Relaxed structures from a DFT study of these cases:
- a 2-atom Ag cluster on bare α-Al2O3(0001)
- a single Ag adatom on bare α-Al2O3(0001)
- a 3-atom Ag cluster on bare α-Al2O3(0001)
- a 4-atom Ag cluster on bare α-Al2O3(0001)
- a 5-atom Ag cluster on bare α-Al2O3(0001)
- a 6-atom Ag cluster on bare α-Al2O3(0001)

They can include metastable forms and reference structures, such as a clean host or a free molecule. Learned potentials proposed many of the starting structures, and made any amorphous part.

A slab (AgAl56O84, net moment 1 μB), relaxed in rev-vdW-DF2 with the first 35 atoms held:
141
Lattice="12.5758 0 0 -6.2879 10.891 0 0 0 25.3" pbc="T T F"
Al 0.001 0 2
Al 8.085 1.556 2
Al 3.594 3.112 2
Al -0.897 4.668 2
Al 7.187 6.224 2
Al 2.696 7.78 2
Al -1.796 9.336 2
O 11.002 0.59 2.137
O 1.299 1.069 2.137
O 3.871 1.453 2.137
O 6.511 2.146 2.137
O 9.383 2.625 2.137
O -0.621 3.009 2.137
O 2.019 3.702 2.137
O 4.892 4.181 2.137
O 7.464 4.565 2.137
O -2.472 5.258 2.137
O 0.401 5.737 2.137
O 2.972 6.121 2.137
O 5.612 6.814 2.137
O -4.091 7.293 2.137
O -1.519 7.677 2.137
O 1.121 8.369 2.137
O 3.994 8.848 2.137
O 6.565 9.233 2.137
O -3.37 9.925 2.137
O -0.498 10.404 2.137
O 2.074 10.789 2.137
Al 5.39 1.038 3.002
Al 0.899 2.593 3.002
Al 8.984 4.149 3.002
Al 4.492 5.705 3.002
Al 0.001 7.261 3.002
Al -4.49 8.817 3.002
Al 3.594 10.373 3.002
Al 2.695 0.52 3.302
Al 10.781 2.076 3.303
Al 6.289 3.631 3.302
Al 1.796 5.186 3.304
Al -2.694 6.741 3.304
Al 5.39 8.298 3.303
Al 0.9 9.854 3.303
O 4.274 0.06 4.303
O 6.791 0.558 4.302
O 9.596 0.934 4.3
O -0.217 1.62 4.297
O 2.301 2.113 4.297
O 5.104 2.49 4.298
O 7.866 3.175 4.301
O 10.38 3.672 4.296
O 0.613 4.048 4.298
O 3.379 4.735 4.295
O 5.894 5.226 4.299
O 8.695 5.605 4.302
O -1.115 6.287 4.302
O 1.402 6.783 4.302
O 4.206 7.16 4.301
O 6.97 7.842 4.303
O -3.089 8.338 4.304
O -0.284 8.715 4.302
O 2.48 9.398 4.301
O 4.999 9.892 4.303
O -4.776 10.265 4.298
Al 0.004 0.005 5.195
Al 8.088 1.557 5.201
Al 3.59 3.117 5.191
Al -0.899 4.664 5.201
Al 7.183 6.221 5.201
Al 2.696 7.779 5.202
Al -1.792 9.331 5.202
Al 5.393 1.039 5.61
Al 0.897 2.598 5.634
Al 8.984 4.15 5.617
Al 4.489 5.707 5.617
Al 0.002 7.257 5.619
Al -4.492 8.813 5.608
Al 3.595 10.373 5.617
O 8.37 0.103 6.514
O 11.178 0.48 6.51
O 1.117 0.955 6.492
O 3.881 1.658 6.507
O 6.682 2.035 6.518
O 9.201 2.53 6.515
O -0.625 3.224 6.498
O 2.206 3.6 6.497
O 4.712 4.086 6.512
O 7.47 4.771 6.515
O -2.301 5.15 6.516
O 0.22 5.64 6.52
O 2.979 6.326 6.519
O 5.785 6.704 6.515
O 8.303 7.202 6.524
O -1.51 7.886 6.516
O 1.294 8.26 6.518
O 3.813 8.753 6.517
O 6.588 9.434 6.537
O -3.206 9.813 6.526
O -0.686 10.314 6.526
Al 2.689 0.533 7.477
Al 10.791 2.083 7.515
Al 6.285 3.631 7.518
Al 1.791 5.172 7.526
Al -2.689 6.736 7.52
Al 5.386 8.299 7.522
Al 0.903 9.853 7.521
Al -0.003 0.021 7.797
Al 8.092 1.557 7.803
Al 3.585 3.123 7.787
Al -0.887 4.655 7.806
Al 7.183 6.218 7.803
Al 2.693 7.775 7.805
Al -1.796 9.337 7.809
O 2.441 2.011 8.629
O 6.974 0.445 8.685
O 9.611 1.146 8.683
O -0.389 1.546 8.655
O 5.1 2.702 8.68
O 7.678 3.077 8.685
O -2.015 3.558 8.689
O 0.626 4.235 8.686
O 3.188 4.631 8.691
O 6.066 5.11 8.686
O 8.704 5.813 8.687
O -1.3 6.184 8.685
O 1.578 6.665 8.689
O 4.213 7.37 8.69
O 6.772 7.737 8.689
O -2.909 8.225 8.688
O -0.277 8.925 8.69
O 2.295 9.301 8.686
O 5.18 9.79 8.687
O -4.766 10.491 8.713
O -2.215 10.868 8.692
Al 5.394 1.04 8.818
Al -4.497 8.806 8.779
Al 8.982 4.149 8.851
Al 4.489 5.705 8.855
Al 0 7.259 8.852
Al 3.597 10.374 8.854
Al 0.884 2.599 9.117
Ag 1.956 0.945 10.89

A slab (Ag2Al56O84), relaxed in r2SCAN+rVV10 with the first 35 atoms held:
142
Lattice="12.5758 0 0 -6.2879 10.891 0 0 0 25.3" pbc="T T F"
Al 0.001 0 2
Al 8.085 1.556 2
Al 3.594 3.112 2
Al -0.897 4.668 2
Al 7.187 6.224 2
Al 2.696 7.78 2
Al -1.796 9.336 2
O 11.002 0.59 2.137
O 1.299 1.069 2.137
O 3.871 1.453 2.137
O 6.511 2.146 2.137
O 9.383 2.625 2.137
O -0.621 3.009 2.137
O 2.019 3.702 2.137
O 4.892 4.181 2.137
O 7.464 4.565 2.137
O -2.472 5.258 2.137
O 0.401 5.737 2.137
O 2.972 6.121 2.137
O 5.612 6.814 2.137
O -4.091 7.293 2.137
O -1.519 7.677 2.137
O 1.121 8.369 2.137
O 3.994 8.848 2.137
O 6.565 9.233 2.137
O -3.37 9.925 2.137
O -0.498 10.404 2.137
O 2.074 10.789 2.137
Al 5.39 1.038 3.002
Al 0.899 2.593 3.002
Al 8.984 4.149 3.002
Al 4.492 5.705 3.002
Al 0.001 7.261 3.002
Al -4.49 8.817 3.002
Al 3.594 10.373 3.002
Al 2.697 0.524 3.282
Al 10.781 2.078 3.285
Al 6.288 3.631 3.284
Al 1.796 5.185 3.286
Al -2.692 6.737 3.285
Al 5.386 8.298 3.283
Al 0.901 9.853 3.285
O 4.272 0.049 4.293
O 6.79 0.558 4.285
O 9.597 0.931 4.282
O -0.219 1.624 4.272
O 2.302 2.113 4.274
O 5.1 2.485 4.278
O 7.868 3.176 4.284
O 10.376 3.681 4.276
O 0.61 4.049 4.278
O 3.382 4.734 4.274
O 5.891 5.225 4.277
O 8.688 5.616 4.295
O -1.113 6.288 4.281
O 1.403 6.786 4.284
O 4.206 7.158 4.28
O 6.975 7.837 4.286
O -3.087 8.344 4.285
O -0.281 8.715 4.283
O 2.487 9.396 4.283
O 5.011 9.891 4.295
O -4.783 10.26 4.277
Al 0.004 0.027 5.175
Al 8.09 1.557 5.178
Al 3.587 3.117 5.169
Al -0.901 4.666 5.181
Al 7.163 6.212 5.19
Al 2.7 7.777 5.181
Al -1.777 9.321 5.191
Al -4.491 8.815 5.509
Al 5.39 1.039 5.579
Al 0.896 2.608 5.616
Al 8.987 4.155 5.592
Al 4.481 5.7 5.59
Al 0.009 7.252 5.59
Al 3.6 10.368 5.591
O 1.108 0.953 6.433
O 2.213 3.603 6.446
O 8.374 0.102 6.478
O 11.191 0.466 6.475
O 3.882 1.651 6.468
O 6.68 2.03 6.48
O 9.2 2.531 6.48
O -0.632 3.229 6.452
O 4.708 4.082 6.473
O 7.473 4.786 6.482
O -2.302 5.153 6.484
O 0.218 5.64 6.483
O 2.979 6.327 6.483
O 5.78 6.688 6.473
O 8.301 7.265 6.534
O -1.496 7.888 6.476
O 1.297 8.26 6.482
O 3.817 8.75 6.485
O 6.645 9.4 6.547
O -3.246 9.791 6.52
O -0.702 10.316 6.501
Al 2.673 0.56 7.434
Al 10.808 2.086 7.486
Al 6.276 3.626 7.476
Al 1.786 5.16 7.49
Al -2.669 6.729 7.51
Al 5.376 8.281 7.513
Al 0.906 9.851 7.484
Al 3.566 3.117 7.749
Al -0.003 0.044 7.777
Al 8.097 1.556 7.756
Al -0.875 4.642 7.768
Al 7.169 6.205 7.794
Al 2.689 7.77 7.761
Al -1.792 9.331 7.797
Al -4.505 8.782 8.201
O 6.97 0.447 8.621
O 9.615 1.141 8.621
O -0.364 1.568 8.596
O 2.413 2.017 8.553
O 5.092 2.694 8.614
O 7.679 3.076 8.621
O -2.017 3.557 8.633
O 0.633 4.212 8.613
O 3.189 4.63 8.633
O 6.05 5.098 8.638
O 8.706 5.793 8.623
O -1.284 6.175 8.637
O 1.575 6.663 8.631
O 4.201 7.356 8.642
O 6.774 7.741 8.607
O -2.929 8.224 8.597
O -0.268 8.916 8.641
O 2.301 9.302 8.627
O 5.171 9.797 8.623
O -4.751 10.454 8.602
Al 5.395 1.042 8.726
O -2.215 10.876 8.65
Al 8.983 4.138 8.775
Al 4.481 5.699 8.793
Al 0.004 7.253 8.784
Al 3.596 10.374 8.784
Al 0.893 2.607 9.194
Ag 2.072 0.54 10.598
Ag 1.009 2.594 11.792

A slab (Ag2Al56O84), relaxed in r2SCAN+rVV10 with the first 35 atoms held:
142
Lattice="12.5758 0 0 -6.2879 10.891 0 0 0 25.3" pbc="T T F"
Al 0.001 0 2
Al 8.085 1.556 2
Al 3.594 3.112 2
Al -0.897 4.668 2
Al 7.187 6.224 2
Al 2.696 7.78 2
Al -1.796 9.336 2
O 11.002 0.59 2.137
O 1.299 1.069 2.137
O 3.871 1.453 2.137
O 6.511 2.146 2.137
O 9.383 2.625 2.137
O -0.621 3.009 2.137
O 2.019 3.702 2.137
O 4.892 4.181 2.137
O 7.464 4.565 2.137
O -2.472 5.258 2.137
O 0.401 5.737 2.137
O 2.972 6.121 2.137
O 5.612 6.814 2.137
O -4.091 7.293 2.137
O -1.519 7.677 2.137
O 1.121 8.369 2.137
O 3.994 8.848 2.137
O 6.565 9.233 2.137
O -3.37 9.925 2.137
O -0.498 10.404 2.137
O 2.074 10.789 2.137
Al 5.39 1.038 3.002
Al 0.899 2.593 3.002
Al 8.984 4.149 3.002
Al 4.492 5.705 3.002
Al 0.001 7.261 3.002
Al -4.49 8.817 3.002
Al 3.594 10.373 3.002
Al 2.691 0.518 3.283
Al 10.782 2.074 3.285
Al 6.291 3.636 3.281
Al 1.798 5.19 3.285
Al -2.695 6.742 3.284
Al 5.389 8.297 3.286
Al 0.901 9.849 3.285
O 4.28 0.058 4.286
O 6.794 0.564 4.285
O 9.6 0.936 4.282
O -0.208 1.617 4.283
O 2.316 2.111 4.294
O 5.098 2.481 4.277
O 7.865 3.16 4.292
O 10.383 3.67 4.285
O 0.614 4.043 4.282
O 3.374 4.735 4.272
O 5.895 5.225 4.274
O 8.694 5.596 4.278
O -1.115 6.288 4.284
O 1.393 6.792 4.276
O 4.203 7.16 4.278
O 6.975 7.846 4.274
O -3.092 8.337 4.277
O -0.295 8.728 4.295
O 2.479 9.4 4.281
O 4.996 9.898 4.283
O -4.777 10.27 4.28
Al 8.104 1.542 5.19
Al 3.596 3.139 5.174
Al -0.892 4.669 5.178
Al 7.181 6.229 5.169
Al 2.693 7.778 5.181
Al -1.82 9.324 5.19
Al -6.283 10.889 5.181
Al 5.39 1.037 5.509
Al 0.905 2.589 5.591
Al 8.983 4.151 5.578
Al 4.489 5.719 5.616
Al 0.004 7.267 5.591
Al -4.501 8.812 5.589
Al 3.602 10.364 5.59
O 4.701 4.064 6.432
O 5.807 6.714 6.445
O 8.386 0.11 6.476
O 11.178 0.48 6.482
O 1.122 0.97 6.484
O 3.949 1.622 6.545
O 6.637 2.012 6.519
O 9.179 2.537 6.5
O -0.608 3.215 6.477
O 2.208 3.578 6.473
O 7.474 4.763 6.467
O -2.303 5.142 6.479
O 0.218 5.644 6.48
O 2.961 6.341 6.451
O 8.301 7.194 6.473
O -1.509 7.898 6.482
O 1.291 8.264 6.485
O 3.811 8.752 6.482
O 6.572 9.438 6.482
O -3.203 9.8 6.473
O -0.681 10.379 6.536
Al 6.266 3.671 7.433
Al 2.681 0.503 7.513
Al 10.787 2.072 7.483
Al 1.826 5.197 7.486
Al -2.707 6.738 7.476
Al 5.379 8.271 7.49
Al 0.925 9.841 7.51
Al 7.159 6.229 7.749
Al 8.089 1.552 7.796
Al 3.591 3.155 7.775
Al -0.887 4.668 7.756
Al 2.718 7.753 7.768
Al -1.815 9.317 7.795
Al 6.282 10.882 7.761
Al 5.377 1 8.202
O 6.954 0.445 8.598
O 9.613 1.137 8.64
O -0.394 1.523 8.626
O 2.476 2.018 8.621
O 5.13 2.673 8.6
O 7.666 3.097 8.65
O -2.013 3.559 8.619
O 0.632 4.253 8.621
O 3.229 4.679 8.596
O 6.006 5.128 8.553
O 8.685 5.806 8.614
O -1.305 6.188 8.619
O 1.577 6.669 8.633
O 4.227 7.324 8.612
O 6.782 7.742 8.632
O -2.933 8.209 8.636
O -0.277 8.905 8.622
O 2.309 9.287 8.636
O 5.168 9.775 8.63
O -4.782 10.469 8.641
O -2.21 10.852 8.607
Al 8.988 4.154 8.727
Al 0.901 2.595 8.784
Al 0.001 7.25 8.769
Al -4.502 8.811 8.791
Al 3.597 10.365 8.783
Al 4.486 5.718 9.193
Ag 5.671 3.65 10.594
Ag 4.606 5.7 11.793

A slab (Ag2Al56O84), relaxed in r2SCAN+rVV10 with the first 35 atoms held:
142
Lattice="12.5758 0 0 -6.2879 10.891 0 0 0 25.3" pbc="T T F"
Al 0.001 0 2
Al 8.085 1.556 2
Al 3.594 3.112 2
Al -0.897 4.668 2
Al 7.187 6.224 2
Al 2.696 7.78 2
Al -1.796 9.336 2
O 11.002 0.59 2.137
O 1.299 1.069 2.137
O 3.871 1.453 2.137
O 6.511 2.146 2.137
O 9.383 2.625 2.137
O -0.621 3.009 2.137
O 2.019 3.702 2.137
O 4.892 4.181 2.137
O 7.464 4.565 2.137
O -2.472 5.258 2.137
O 0.401 5.737 2.137
O 2.972 6.121 2.137
O 5.612 6.814 2.137
O -4.091 7.293 2.137
O -1.519 7.677 2.137
O 1.121 8.369 2.137
O 3.994 8.848 2.137
O 6.565 9.233 2.137
O -3.37 9.925 2.137
O -0.498 10.404 2.137
O 2.074 10.789 2.137
Al 5.39 1.038 3.002
Al 0.899 2.593 3.002
Al 8.984 4.149 3.002
Al 4.492 5.705 3.002
Al 0.001 7.261 3.002
Al -4.49 8.817 3.002
Al 3.594 10.373 3.002
Al 2.695 0.518 3.284
Al 10.781 2.075 3.283
Al 6.289 3.631 3.281
Al 1.797 5.187 3.283
Al -2.693 6.742 3.283
Al 5.39 8.299 3.283
Al 0.899 9.854 3.283
O 4.277 0.062 4.282
O 6.791 0.56 4.28
O 9.595 0.933 4.28
O -0.214 1.618 4.282
O 2.3 2.116 4.281
O 5.102 2.488 4.279
O 7.872 3.174 4.279
O 10.386 3.673 4.282
O 0.611 4.044 4.282
O 3.378 4.731 4.28
O 5.892 5.23 4.278
O 8.697 5.601 4.279
O -1.111 6.286 4.281
O 1.401 6.785 4.281
O 4.204 7.158 4.282
O 6.972 7.843 4.28
O -3.09 8.341 4.282
O -0.287 8.712 4.281
O 2.481 9.398 4.282
O 4.995 9.897 4.282
O -4.779 10.269 4.282
Al 0.001 0 5.178
Al 8.088 1.555 5.168
Al 3.592 3.111 5.169
Al -0.896 4.669 5.177
Al 7.187 6.226 5.167
Al 2.694 7.78 5.177
Al -1.795 9.333 5.177
Al 5.388 1.032 5.584
Al 0.898 2.593 5.587
Al 8.99 4.15 5.586
Al 4.489 5.711 5.586
Al 0.001 7.261 5.585
Al -4.49 8.818 5.586
Al 3.595 10.371 5.586
O 8.371 0.106 6.476
O 11.175 0.478 6.481
O 1.115 0.975 6.481
O 3.884 1.663 6.482
O 6.689 2.035 6.464
O 9.196 2.529 6.478
O -0.613 3.217 6.48
O 2.196 3.59 6.478
O 4.706 4.08 6.462
O 7.469 4.776 6.46
O -2.294 5.147 6.475
O 0.217 5.643 6.479
O 2.979 6.33 6.476
O 5.789 6.701 6.476
O 8.301 7.196 6.476
O -1.509 7.883 6.479
O 1.295 8.257 6.479
O 3.81 8.752 6.48
O 6.576 9.44 6.48
O -3.195 9.814 6.479
O -0.682 10.307 6.477
Al 6.289 3.632 7.395
Al 2.697 0.518 7.478
Al 10.779 2.078 7.478
Al 1.799 5.189 7.475
Al -2.693 6.739 7.474
Al 5.389 8.296 7.477
Al 0.897 9.854 7.475
Al 8.087 1.554 7.747
Al 3.592 3.114 7.749
Al 7.19 6.226 7.745
Al 0 0 7.759
Al -0.898 4.668 7.758
Al 2.697 7.779 7.758
Al -1.797 9.334 7.758
O 6.962 0.458 8.619
O 9.6 1.144 8.625
O -0.397 1.527 8.624
O 2.48 2.007 8.625
O 5.132 2.695 8.611
O 7.682 3.098 8.604
O -2.022 3.562 8.629
O 0.625 4.25 8.621
O 3.205 4.636 8.62
O 6.053 5.105 8.599
O 8.7 5.799 8.617
O -1.298 6.192 8.625
O 1.576 6.672 8.626
O 4.216 7.36 8.629
O 6.787 7.742 8.624
O -2.92 8.225 8.621
O -0.276 8.92 8.625
O 2.297 9.307 8.621
O 5.166 9.783 8.624
O -4.767 10.472 8.624
O -2.195 10.86 8.628
Al 5.389 1.028 8.831
Al 0.903 2.593 8.783
Al 0.001 7.261 8.777
Al -4.494 8.814 8.785
Al 3.593 10.376 8.783
Al 8.991 4.154 8.862
Al 4.486 5.711 8.857
Ag 6.316 3.664 10.628
Ag 6.366 3.829 13.148

A slab (Ag2Al56O84), relaxed in PBEsol with the first 35 atoms held:
142
Lattice="12.5758 0 0 -6.2879 10.891 0 0 0 25.3" pbc="T T F"
Al 0.001 0 2
Al 8.085 1.556 2
Al 3.594 3.112 2
Al -0.897 4.668 2
Al 7.187 6.224 2
Al 2.696 7.78 2
Al -1.796 9.336 2
O 11.002 0.59 2.137
O 1.299 1.069 2.137
O 3.871 1.453 2.137
O 6.511 2.146 2.137
O 9.383 2.625 2.137
O -0.621 3.009 2.137
O 2.019 3.702 2.137
O 4.892 4.181 2.137
O 7.464 4.565 2.137
O -2.472 5.258 2.137
O 0.401 5.737 2.137
O 2.972 6.121 2.137
O 5.612 6.814 2.137
O -4.091 7.293 2.137
O -1.519 7.677 2.137
O 1.121 8.369 2.137
O 3.994 8.848 2.137
O 6.565 9.233 2.137
O -3.37 9.925 2.137
O -0.498 10.404 2.137
O 2.074 10.789 2.137
Al 5.39 1.038 3.002
Al 0.899 2.593 3.002
Al 8.984 4.149 3.002
Al 4.492 5.705 3.002
Al 0.001 7.261 3.002
Al -4.49 8.817 3.002
Al 3.594 10.373 3.002
Al 2.697 0.524 3.294
Al 10.781 2.078 3.297
Al 6.288 3.631 3.296
Al 1.795 5.185 3.299
Al -2.692 6.737 3.296
Al 5.386 8.298 3.295
Al 0.901 9.853 3.297
O 4.269 0.051 4.303
O 6.789 0.557 4.294
O 9.6 0.931 4.292
O -0.219 1.625 4.283
O 2.302 2.112 4.285
O 5.102 2.486 4.288
O 7.866 3.177 4.294
O 10.375 3.678 4.285
O 0.611 4.049 4.287
O 3.381 4.736 4.283
O 5.89 5.224 4.287
O 8.69 5.616 4.303
O -1.114 6.288 4.291
O 1.403 6.784 4.293
O 4.208 7.159 4.29
O 6.972 7.839 4.294
O -3.087 8.341 4.294
O -0.28 8.715 4.292
O 2.486 9.398 4.292
O 5.011 9.889 4.304
O -4.781 10.261 4.285
Al 0.006 0.026 5.188
Al 8.089 1.557 5.191
Al 3.587 3.118 5.184
Al -0.901 4.664 5.194
Al 7.166 6.213 5.205
Al 2.699 7.777 5.194
Al -1.778 9.322 5.205
Al -4.491 8.815 5.523
Al 5.388 1.039 5.59
Al 0.897 2.606 5.634
Al 8.986 4.154 5.604
Al 4.482 5.701 5.603
Al 0.009 7.252 5.603
Al 3.6 10.369 5.603
O 8.375 0.101 6.495
O 11.189 0.468 6.494
O 1.111 0.95 6.456
O 3.882 1.652 6.491
O 6.678 2.029 6.499
O 9.2 2.533 6.499
O -0.633 3.228 6.468
O 2.213 3.605 6.465
O 4.708 4.085 6.493
O 7.474 4.783 6.501
O -2.304 5.152 6.503
O 0.219 5.641 6.505
O 2.98 6.326 6.503
O 5.779 6.69 6.494
O 8.301 7.26 6.546
O -1.496 7.887 6.495
O 1.295 8.26 6.5
O 3.818 8.752 6.504
O -3.252 9.79 6.542
O -0.702 10.317 6.517
O 6.646 9.403 6.567
Al 2.676 0.562 7.476
Al 10.807 2.086 7.511
Al 6.275 3.627 7.503
Al 1.786 5.159 7.519
Al -2.669 6.728 7.533
Al 5.378 8.284 7.539
Al 0.904 9.851 7.509
Al -0.003 0.047 7.8
Al 8.095 1.556 7.782
Al 3.564 3.117 7.778
Al -0.874 4.64 7.795
Al 7.17 6.208 7.819
Al 2.689 7.77 7.787
Al -1.793 9.331 7.823
Al -4.501 8.783 8.22
O -0.37 1.569 8.627
O 2.414 2.017 8.594
O 5.093 2.706 8.646
O 0.634 4.219 8.649
O 6.772 7.742 8.64
O -2.925 8.217 8.629
O 6.976 0.441 8.652
Al 5.393 1.042 8.708
O 9.616 1.151 8.653
O 7.669 3.072 8.653
O -2.01 3.551 8.667
O 3.18 4.629 8.669
O 6.059 5.094 8.672
O 8.707 5.803 8.655
O -1.293 6.169 8.67
O 1.582 6.657 8.664
O 4.202 7.369 8.676
O -0.267 8.924 8.673
O 2.29 9.298 8.659
O 5.178 9.795 8.655
O -4.754 10.457 8.653
O -2.223 10.873 8.669
Al 8.982 4.139 8.761
Al 4.482 5.702 8.783
Al 0.003 7.253 8.773
Al 3.594 10.374 8.772
Al 0.889 2.61 9.236
Ag 1.822 0.549 10.65
Ag 0.948 2.659 11.84

A slab (Ag2Al56O84), relaxed in rev-vdW-DF2 with the first 35 atoms held:
142
Lattice="12.5758 0 0 -6.2879 10.891 0 0 0 25.3" pbc="T T F"
Al 0.001 0 2
Al 8.085 1.556 2
Al 3.594 3.112 2
Al -0.897 4.668 2
Al 7.187 6.224 2
Al 2.696 7.78 2
Al -1.796 9.336 2
O 11.002 0.59 2.137
O 1.299 1.069 2.137
O 3.871 1.453 2.137
O 6.511 2.146 2.137
O 9.383 2.625 2.137
O -0.621 3.009 2.137
O 2.019 3.702 2.137
O 4.892 4.181 2.137
O 7.464 4.565 2.137
O -2.472 5.258 2.137
O 0.401 5.737 2.137
O 2.972 6.121 2.137
O 5.612 6.814 2.137
O -4.091 7.293 2.137
O -1.519 7.677 2.137
O 1.121 8.369 2.137
O 3.994 8.848 2.137
O 6.565 9.233 2.137
O -3.37 9.925 2.137
O -0.498 10.404 2.137
O 2.074 10.789 2.137
Al 5.39 1.038 3.002
Al 0.899 2.593 3.002
Al 8.984 4.149 3.002
Al 4.492 5.705 3.002
Al 0.001 7.261 3.002
Al -4.49 8.817 3.002
Al 3.594 10.373 3.002
Al 2.697 0.524 3.301
Al 10.781 2.078 3.304
Al 6.288 3.63 3.303
Al 1.796 5.185 3.305
Al -2.692 6.738 3.304
Al 5.387 8.298 3.303
Al 0.901 9.853 3.304
O 4.27 0.05 4.312
O 6.791 0.556 4.304
O 9.599 0.932 4.301
O -0.22 1.624 4.29
O 2.302 2.112 4.293
O 5.103 2.486 4.297
O 7.866 3.177 4.303
O 10.377 3.678 4.295
O 0.612 4.05 4.296
O 3.38 4.734 4.293
O 5.891 5.223 4.296
O 8.69 5.617 4.314
O -1.115 6.289 4.3
O 1.403 6.784 4.302
O 4.207 7.16 4.299
O 6.972 7.839 4.306
O -3.087 8.341 4.305
O -0.28 8.716 4.301
O 2.485 9.397 4.301
O 5.011 9.888 4.314
O -4.781 10.262 4.297
Al 0.004 0.027 5.199
Al 8.09 1.557 5.202
Al 3.588 3.117 5.193
Al -0.901 4.667 5.204
Al 7.164 6.213 5.214
Al 2.699 7.777 5.205
Al -1.777 9.322 5.215
Al -4.491 8.815 5.545
Al 5.391 1.039 5.611
Al 0.896 2.607 5.645
Al 8.987 4.154 5.624
Al 4.481 5.7 5.622
Al 0.009 7.253 5.622
Al 3.599 10.368 5.623
O 8.371 0.101 6.514
O 11.189 0.47 6.512
O 1.11 0.953 6.472
O 3.879 1.652 6.505
O 6.682 2.034 6.517
O 9.204 2.529 6.517
O -0.633 3.226 6.488
O 2.212 3.605 6.484
O 4.71 4.08 6.511
O 7.47 4.782 6.519
O -2.301 5.155 6.52
O 0.22 5.639 6.519
O 2.975 6.325 6.521
O 5.78 6.692 6.51
O -1.499 7.888 6.512
O 1.297 8.263 6.519
O 3.819 8.748 6.521
O -0.698 10.315 6.537
O 8.304 7.259 6.571
O 6.639 9.402 6.586
O -3.243 9.797 6.559
Al 2.674 0.562 7.478
Al 10.807 2.085 7.529
Al 6.276 3.625 7.518
Al 1.786 5.161 7.533
Al -2.668 6.728 7.549
Al 0.907 9.851 7.525
Al 5.375 8.281 7.554
Al -0.006 0.045 7.821
Al 8.097 1.556 7.801
Al 3.567 3.117 7.795
Al -0.876 4.642 7.813
Al 7.168 6.203 7.837
Al 2.688 7.77 7.806
Al -1.789 9.332 7.841
Al -4.504 8.78 8.286
O 2.415 2.016 8.617
O 6.976 0.444 8.683
O 9.614 1.146 8.685
O -0.368 1.568 8.657
O 5.093 2.699 8.677
O 7.675 3.073 8.682
O -2.014 3.555 8.695
O 0.633 4.218 8.671
O 3.185 4.628 8.695
O 6.054 5.094 8.7
O 8.706 5.798 8.684
O -1.289 6.172 8.698
O 1.578 6.661 8.694
O 4.2 7.362 8.703
O 6.767 7.735 8.67
O -2.92 8.22 8.66
O -0.267 8.921 8.704
O 2.296 9.299 8.688
O 5.175 9.795 8.685
O -4.753 10.461 8.668
O -2.218 10.873 8.712
Al 5.397 1.042 8.815
Al 8.982 4.139 8.86
Al 4.481 5.699 8.878
Al 0.003 7.253 8.87
Al 3.596 10.374 8.868
Al 0.891 2.609 9.261
Ag 2.052 0.527 10.689
Ag 0.986 2.619 11.868
